Relaxed structures: Zn0.3125Cd0.6875Se/Cd0.6875Mg0.3125S0.375Se0.625 on InP(001)

Each layer is strained to the substrate's lattice, and an alloy is one quasirandom cell.

Bulk Cd0.6875Mg0.3125S0.375Se0.625, strained in its (001) plane (11 Cd, 5 Mg, 6 S and 10 Se atoms), relaxed in r2SCAN+rVV10:
32
Lattice="8.3226 0 0 0 8.3226 0 0 0 12.1194" pbc="T T T"
Cd 4.156 4.17 0.583
Mg 4.162 0 0.702
Cd 0.007 4.108 0.675
Cd 0.008 0.049 0.81
S 2.17 0.021 2.158
S 6.164 0.028 2.151
Se 2.109 4.14 2.235
Se 6.217 4.139 2.22
Cd 2.085 6.323 3.691
Cd 6.245 6.324 3.688
Cd 2.144 1.998 3.765
Cd 6.186 2.003 3.766
Se 0.004 2.02 5.316
S 4.164 2.053 5.298
Se 0.005 6.313 5.305
Se 4.162 6.254 5.291
Cd 4.147 4.093 6.803
Mg 0.003 0.001 6.873
Cd 4.135 0.052 6.852
Cd 0.025 4.172 6.858
Se 2.028 0.037 8.426
Se 6.223 4.181 8.43
Se 6.273 8.261 8.376
Se 2.11 4.16 8.486
Mg 6.167 6.245 9.931
Mg 2.146 6.289 9.918
Cd 6.235 2.037 9.96
Mg 2.081 2.074 9.977
S 0.052 2.042 11.344
S 4.157 6.336 11.338
Se 8.321 6.277 11.311
S 4.104 1.993 11.373

A superlattice of the two layers (33 Cd, 6 Mg, 9 S, 39 Se and 9 Zn atoms), relaxed in r2SCAN:
96
Lattice="8.3226 0 0 0 8.3226 0 0 0 36.4114" pbc="T T T"
Cd 4.205 4.096 0.649
Zn 8.284 0.029 0.739
Zn 4.193 0.092 0.711
Zn 8.285 4.138 0.708
Se 2.085 0.022 2.004
Se 6.232 0.111 2.144
Se 1.987 4.163 2.062
Se 6.338 4.058 2.209
Cd 2.071 2.073 3.648
Cd 2.074 6.273 3.621
Zn 6.267 2.064 3.657
Cd 6.244 6.265 3.679
Se 4.269 2.087 5.109
Se 8.224 2.072 5.137
Se 0.027 6.237 5.265
Se 4.13 6.24 5.26
Cd 0.018 0.038 6.801
Cd 4.134 0.054 6.802
Cd 0.021 4.109 6.817
Cd 4.137 4.11 6.816
Se 6.246 0.006 8.363
Se 6.243 4.161 8.39
Se 2.065 0.114 8.461
Se 2.078 4.034 8.49
Zn 2.055 2.057 9.969
Cd 6.278 2.071 9.98
Cd 2.053 6.247 9.963
Cd 6.28 6.258 9.966
Se 4.058 1.979 11.393
Se 0.113 2.09 11.504
Se 4.176 6.341 11.526
Se 8.318 6.232 11.635
Zn 0.021 0.039 12.907
Zn 4.175 0.041 12.894
Zn 0.016 4.123 12.939
Cd 4.176 4.115 12.93
Se 2.101 0.008 14.223
Se 6.253 0.134 14.261
Se 6.36 4.042 14.415
Se 1.987 4.163 14.379
Zn 6.269 2.038 15.846
Cd 6.258 6.299 15.807
Cd 2.1 2.032 15.904
Cd 2.079 6.302 15.897
Se 4.308 1.983 17.347
Se 8.214 2.007 17.338
Se 4.192 6.343 17.458
Se 8.303 6.292 17.468
Cd 4.203 4.134 18.868
Cd 8.292 4.107 18.91
Mg 4.197 0.033 19.042
Cd 8.296 0.036 19.1
S 2.157 0.043 20.429
S 6.168 0.028 20.504
Se 2.095 4.116 20.462
Se 6.237 4.139 20.545
Cd 2.079 6.304 21.93
Cd 6.248 6.312 22.024
Cd 2.124 2.013 22.057
Cd 6.196 2.015 22.102
Se 0.013 2.021 23.649
S 4.145 2.057 23.597
Se 4.132 6.248 23.58
Se 0.032 6.316 23.608
Cd 4.129 0.047 25.145
Cd 4.135 4.096 25.105
Cd 0.02 4.184 25.176
Mg 0.016 8.316 25.191
Se 2.036 0.021 26.743
Se 6.207 4.197 26.739
Se 6.27 8.272 26.677
Se 2.109 4.143 26.801
Mg 2.16 6.267 28.219
Mg 6.148 6.262 28.238
Cd 6.225 2.049 28.272
Mg 2.09 2.058 28.285
S 0.057 2.058 29.645
Se 8.32 6.256 29.594
S 4.095 1.991 29.702
S 4.148 6.338 29.656
Cd 4.133 4.175 31.03
Cd 0.015 4.114 31.122
Cd 0.016 0.038 31.193
Mg 4.139 8.317 31.152
S 6.174 0.018 32.539
S 2.142 8.321 32.599
Se 6.207 4.143 32.655
Se 2.104 4.161 32.717
Cd 6.254 6.341 34.105
Cd 2.122 1.979 34.204
Cd 6.189 1.978 34.163
Cd 2.051 6.342 34.205
S 4.173 1.942 35.704
Se 4.193 6.386 35.737
Se 8.3 2.062 35.754
Se 8.272 6.265 35.813
